Relaxed surfaces of Y2Zn8Cu3Ga6 (R-3m)

Miller indices refer to the conventional cell with roughly a = 8.9 Å, c = 12.9 Å. A slab's termination, or an adsorbate's site, needn't be the most stable one. Unless it was free, the lattice is the bulk crystal's, which may come from another functional.

A (10-11) slab (12 Cu, 24 Ga, 8 Y and 32 Zn atoms), relaxed in PBEsol:
76
Lattice="8.8265 0 0 0 9.9674 0 0 0 28.4389" pbc="T T F"
Cu 4.413 5.362 8.026
Ga 2.202 4.641 8.432
Ga 6.625 4.641 8.432
Ga 2.044 9.702 8.448
Ga 6.782 9.702 8.448
Zn 3.095 7.266 8.815
Zn 5.732 7.266 8.815
Zn 1.284 2.166 8.914
Zn 7.542 2.166 8.914
Y 4.413 2.336 8.871
Y 0 7.278 8.887
Ga 0 4.378 9.833
Ga 4.413 9.416 9.802
Zn 0 9.918 10.254
Zn 4.413 4.894 10.44
Zn 2.532 1.042 10.896
Zn 6.294 1.042 10.896
Cu 2.191 3.57 10.918
Cu 6.636 3.57 10.918
Zn 1.941 6.042 10.86
Zn 6.886 6.042 10.86
Cu 2.243 8.549 10.904
Cu 6.584 8.549 10.904
Zn 0 2.206 11.544
Zn 4.413 7.225 11.559
Ga 4.413 2.665 11.905
Ga 0 7.67 11.875
Zn 3.133 4.94 12.838
Zn 5.694 4.94 12.838
Zn 1.274 9.916 12.812
Zn 7.553 9.916 12.812
Y 0 4.836 13.149
Ga 2.168 2.492 13.23
Ga 6.659 2.492 13.23
Ga 2.241 7.488 13.233
Ga 6.585 7.488 13.233
Y 4.413 9.834 13.19
Cu 0 1.608 14.21
Cu 4.413 6.602 14.229
Ga 2.172 0.722 15.206
Ga 6.655 0.722 15.206
Ga 2.245 5.718 15.208
Ga 6.581 5.718 15.208
Y 0 8.344 15.249
Y 4.413 3.375 15.289
Zn 1.28 3.27 15.6
Zn 7.546 3.27 15.6
Zn 3.139 8.261 15.626
Zn 5.687 8.261 15.626
Ga 0 5.546 16.534
Ga 4.413 0.541 16.564
Zn 0 0.986 16.88
Zn 4.413 6.004 16.895
Cu 2.222 4.64 17.521
Cu 6.604 4.64 17.521
Zn 1.881 7.169 17.542
Zn 6.945 7.169 17.542
Cu 2.171 9.629 17.534
Cu 6.656 9.629 17.534
Zn 2.473 2.169 17.579
Zn 6.354 2.169 17.579
Zn 0 3.316 17.999
Zn 4.413 8.26 18.185
Ga 4.413 3.833 18.605
Ga 0 8.762 18.637
Zn 3.129 6.044 19.525
Zn 5.697 6.044 19.525
Zn 1.318 0.945 19.624
Y 4.413 0.932 19.552
Zn 7.508 0.945 19.624
Y 0 5.874 19.568
Ga 2.211 3.57 20.007
Ga 6.615 3.57 20.007
Ga 2.369 8.476 19.991
Ga 6.457 8.476 19.991
Cu 0 2.848 20.413

A (10-11) slab (6 Cu, 12 Ga, 4 Y and 16 Zn atoms), relaxed in PBEsol with the first 13 atoms held:
38
Lattice="6.6569 0 0 -0.8052 6.608 0 0 0 27.473" pbc="T T F"
Zn 5.019 1.45 11.596
Ga 0.907 5.091 11.882
Zn 0.879 0.918 12.826
Zn 5.046 5.624 12.826
Y 3.031 3.211 13.176
Ga 3.334 0.012 13.254
Ga 6.243 3.297 13.254
Cu 5.449 1.07 14.219
Ga 0.907 2.127 15.185
Ga 3.85 5.45 15.185
Y 0.405 5.536 15.263
Zn 3.362 1.221 15.613
Zn 5.046 3.123 15.613
Cu 6.402 0.226 8.008
Ga 1.714 1.466 8.42
Ga 4.603 4.729 8.42
Zn 4.126 0.493 8.864
Zn 5.861 2.452 8.864
Y 1.18 4.85 8.863
Ga 3.351 2.928 9.876
Zn -0.74 6.551 10.414
Cu 2.556 0.731 10.904
Zn 0.87 2.567 10.883
Cu 5.435 3.983 10.904
Zn 3.409 5.434 10.883
Ga 2.515 3.668 16.562
Zn 5.899 0.671 16.877
Cu 1.698 1.403 17.5
Zn 0.032 3.334 17.549
Cu 4.665 4.753 17.5
Zn 2.546 6.173 17.549
Zn 4.197 2.178 18.155
Ga 0.045 5.855 18.674
Zn 0.093 1.652 19.548
Y 2.219 3.93 19.549
Zn 4.223 6.316 19.548
Ga 2.69 0.815 19.969
Ga 5.368 3.839 19.969

A (0001) slab (9 Cu, 18 Ga, 6 Y and 24 Zn atoms), relaxed in PBEsol with the first 19 atoms held:
57
Lattice="8.8265 0 0 -4.4133 7.644 0 0 0 26.9562" pbc="T T F"
Y 0 5.096 11.933
Zn 2.541 0 12.034
Zn 6.286 0 12.034
Zn -1.27 2.2 12.034
Zn 1.27 2.2 12.034
Zn -3.143 5.444 12.034
Zn 3.143 5.444 12.034
Y 4.413 2.548 12.134
Zn 0 0 13.328
Ga -2.194 3.829 13.911
Ga 2.194 3.829 13.911
Ga 0 7.629 13.911
Cu 0 2.548 14.175
Cu -2.207 6.37 14.175
Cu 2.207 6.37 14.175
Ga 2.194 1.267 14.44
Ga 6.633 1.267 14.44
Ga 4.413 5.111 14.44
Zn 0 5.096 15.023
Zn 3.141 0.344 7.563
Zn 5.685 0.344 7.563
Zn 1.869 2.549 7.563
Zn 6.958 2.549 7.563
Zn 3.14 4.751 7.563
Zn 5.686 4.751 7.563
Y 0 0 7.808
Y 0 5.096 7.987
Zn 4.413 2.548 8.876
Ga 0 2.507 9.537
Ga -2.242 6.391 9.537
Ga 2.242 6.391 9.537
Cu 2.237 1.292 9.906
Cu 6.589 1.292 9.906
Cu 4.413 5.061 9.906
Ga 4.413 0.025 10.073
Ga 2.228 3.81 10.073
Ga 6.598 3.81 10.073
Zn 0 0 10.754
Y 4.413 2.548 16.12
Zn -1.275 2.879 16.339
Zn 1.275 2.879 16.339
Zn -2.557 5.1 16.339
Zn 2.557 5.1 16.339
Zn -1.282 7.309 16.339
Zn 1.282 7.309 16.339
Y 0 0 16.402
Zn 0 5.096 17.83
Cu 4.413 0.075 18.438
Ga 2.198 1.269 18.389
Ga 6.629 1.269 18.389
Cu 2.272 3.784 18.438
Cu 6.555 3.784 18.438
Ga 4.413 5.106 18.389
Ga 0 2.576 18.793
Ga -2.182 6.356 18.793
Ga 2.182 6.356 18.793
Zn 4.413 2.548 19.056

A (11-20) slab (9 Cu, 18 Ga, 6 Y and 24 Zn atoms), relaxed in PBEsol with the first 19 atoms held:
57
Lattice="6.6569 0 0 1.6105 9.8365 0 0 0 27.2695" pbc="T T F"
Zn 2.49 3.503 12.063
Zn 5.778 6.334 12.063
Zn 0 0 12.666
Ga 2.518 1.027 13.012
Cu 0.403 2.459 13
Ga 4.944 3.891 12.987
Ga 3.323 5.945 12.987
Cu 1.208 7.377 13
Ga 5.75 8.809 13.012
Zn 0.805 4.918 13.334
Zn 4.973 1.416 13.936
Zn 3.295 8.421 13.936
Cu 3.328 0 15.206
Zn 0.832 0.99 15.206
Y 2.821 3.356 15.206
Ga 6.266 3.472 15.206
Ga 2.002 6.364 15.206
Y 5.447 6.481 15.206
Zn 7.435 8.846 15.206
Zn 4.747 1.605 7.952
Zn 3.52 8.232 7.952
Ga 2.35 0.953 8.346
Ga 5.917 8.883 8.346
Ga 5.073 4.034 8.436
Zn 0.805 4.918 8.423
Ga 3.194 5.803 8.436
Zn 0 0 8.64
Cu 6.947 2.473 8.73
Cu 1.321 7.364 8.73
Zn 2.599 3.381 9.373
Zn 5.668 6.456 9.373
Cu 4.134 4.918 10.724
Ga 1.236 1.418 10.768
Ga 7.032 8.418 10.768
Y 4.626 1.559 10.913
Zn 6.601 3.922 10.861
Zn 1.667 5.915 10.861
Y 3.642 8.277 10.913
Zn 4.961 1.422 16.448
Zn 3.306 8.414 16.448
Zn 0.805 4.918 17.115
Ga 2.45 1.022 17.443
Cu 0.427 2.45 17.371
Ga 4.913 3.897 17.431
Ga 3.355 5.94 17.431
Cu 7.84 7.386 17.371
Ga 5.818 8.815 17.443
Zn 0 0 17.806
Zn 2.365 3.512 18.696
Zn 5.902 6.324 18.696
Y 4.655 1.533 19.416
Y 3.613 8.303 19.416
Zn 6.562 3.894 19.565
Cu 4.134 4.918 19.585
Zn 1.705 5.942 19.565
Ga 1.186 1.453 19.843
Ga 7.081 8.384 19.843

A (01-12) slab (9 Cu, 18 Ga, 6 Y and 24 Zn atoms), relaxed in PBEsol with the first 19 atoms held:
57
Lattice="6.6569 0 0 0 8.8265 0 0 0 29.0642" pbc="T T F"
Ga 3.334 2.219 12.605
Zn 5.019 4.413 12.568
Ga 3.334 6.607 12.605
Ga 4.655 0 13.024
Zn 0.879 3.143 12.993
Zn 0.879 5.684 12.993
Y 1.21 0 13.14
Cu 5.449 2.207 14.037
Cu 5.449 6.62 14.037
Y 3.031 4.413 14.934
Ga 6.243 4.413 15.05
Zn 3.362 1.27 15.08
Zn 3.362 7.556 15.08
Zn 5.879 0 15.506
Ga 0.907 2.194 15.469
Ga 0.907 6.633 15.469
Cu 1.718 0 16.496
Zn 5.046 2.541 16.496
Zn 5.046 6.286 16.496
Zn 5.906 0 7.821
Ga 4.05 2.072 7.751
Ga 4.05 6.755 7.751
Zn 1.647 1.272 7.874
Zn 1.647 7.554 7.874
Ga 5.273 4.413 7.999
Y 2.049 4.413 8.339
Cu 6.255 2.275 8.952
Cu 6.255 6.552 8.952
Ga 0.476 0 10.127
Y 3.904 0 10.109
Zn 4.201 3.139 10.193
Zn 4.201 5.687 10.193
Ga 1.745 2.233 10.434
Ga 1.745 6.594 10.434
Zn 0.019 4.413 10.552
Zn 5.899 1.863 11.55
Zn 5.899 6.963 11.55
Cu 2.515 4.413 11.596
Zn 4.229 0 17.485
Ga 2.498 2.199 17.592
Ga 2.498 6.628 17.592
Zn 0.075 1.283 17.977
Ga 3.776 4.413 18.026
Zn 0.075 7.544 17.977
Y 0.325 4.413 18.056
Cu 4.638 2.206 18.896
Cu 4.638 6.621 18.896
Y 2.317 0 19.792
Ga 5.488 0 20.166
Zn 2.508 3.113 20.29
Zn 2.508 5.714 20.29
Zn 4.802 4.413 20.499
Ga 0.176 2.11 20.566
Ga 0.176 6.717 20.566
Cu 0.505 4.413 20.92
Zn 4.366 1.943 21.389
Zn 4.366 6.884 21.389

A (01-11) slab (15 Cu, 30 Ga, 10 Y and 40 Zn atoms), relaxed in PBEsol with the first 32 atoms held:
95
Lattice="8.8265 0 0 -4.4133 14.9511 0 0 0 26.4946" pbc="T T F"
Ga -2.219 11.38 11.199
Ga 2.219 11.38 11.199
Zn 3.143 3.503 11.356
Zn 5.684 3.503 11.356
Zn 4.413 9.777 11.719
Ga 0 10.27 12.03
Cu 4.413 5.522 12.152
Ga 0 0.773 12.275
Zn 4.413 1.266 12.586
Zn 3.143 7.54 12.948
Zn 5.684 7.54 12.948
Ga -2.194 14.614 13.106
Ga 2.194 14.614 13.106
Zn 1.873 2.378 13.247
Zn 6.954 2.378 13.247
Y 0 7.276 13.196
Cu -2.207 9.854 13.247
Cu 2.207 9.854 13.247
Y 4.413 12.432 13.299
Ga 2.219 5.094 13.389
Ga 6.607 5.094 13.389
Zn -1.27 12.168 13.546
Zn 1.27 12.168 13.546
Zn 4.413 3.49 13.909
Ga 0 3.984 14.219
Cu 0 14.186 14.342
Ga 4.413 9.437 14.465
Zn 0 9.931 14.776
Zn 3.143 1.253 15.138
Zn 5.684 1.253 15.138
Ga -2.194 8.327 15.296
Ga 2.194 8.327 15.296
Ga 4.413 7.908 7.892
Zn 4.412 13.723 8.504
Zn -1.344 5.081 8.623
Zn 1.343 5.083 8.621
Ga -2.018 12.362 8.699
Ga 2.019 12.363 8.699
Zn 2.325 0.021 8.813
Zn 6.499 0.021 8.814
Ga 2.118 2.726 8.908
Ga 6.706 2.725 8.907
Cu 2.317 7.439 8.874
Cu 6.508 7.439 8.873
Zn 3.097 9.903 8.939
Zn 5.73 9.905 8.934
Y 4.412 4.955 8.998
Y 0 10.111 9.091
Zn 0 1.194 9.391
Ga 4.412 1.584 9.501
Ga -0.001 7.071 9.583
Cu 4.413 11.767 10.078
Zn 4.413 7.526 10.548
Zn -3.123 13.8 10.857
Zn 3.123 13.8 10.856
Cu 2.232 1.218 11.047
Cu 6.597 1.219 11.046
Ga 2.148 5.993 10.967
Ga 6.678 5.993 10.967
Zn -1.889 8.671 10.986
Zn 1.888 8.671 10.987
Y -0.001 13.647 10.955
Y 0 3.732 11.176
Y 0 1.011 15.288
Cu 2.252 3.555 15.451
Cu 6.572 3.555 15.451
Y 4.414 6.086 15.531
Zn -2.512 11.03 15.499
Zn 2.514 11.03 15.497
Ga -2.263 13.723 15.549
Ga 2.264 13.723 15.55
Zn -1.291 5.909 15.637
Zn 1.29 5.909 15.638
Zn 0 12.174 15.938
Cu 0 7.945 16.396
Ga 4.415 12.597 16.806
Ga 4.414 3.317 17.029
Zn -0.001 3.672 17.017
Y 4.414 9.602 17.394
Y 0.002 14.705 17.492
Ga 2.273 2.011 17.59
Ga 6.556 2.012 17.59
Zn -1.324 9.777 17.573
Zn 1.323 9.778 17.567
Cu -2.11 12.222 17.627
Cu 2.111 12.222 17.626
Zn 2.317 4.779 17.698
Zn 6.511 4.78 17.699
Ga 2.409 7.355 17.803
Ga 6.417 7.356 17.803
Zn 0.001 6.043 18.012
Zn -3.022 14.494 18
Zn 3.024 14.493 18.001
Cu 0.001 1.504 18.117
Ga 0.001 11.768 18.58
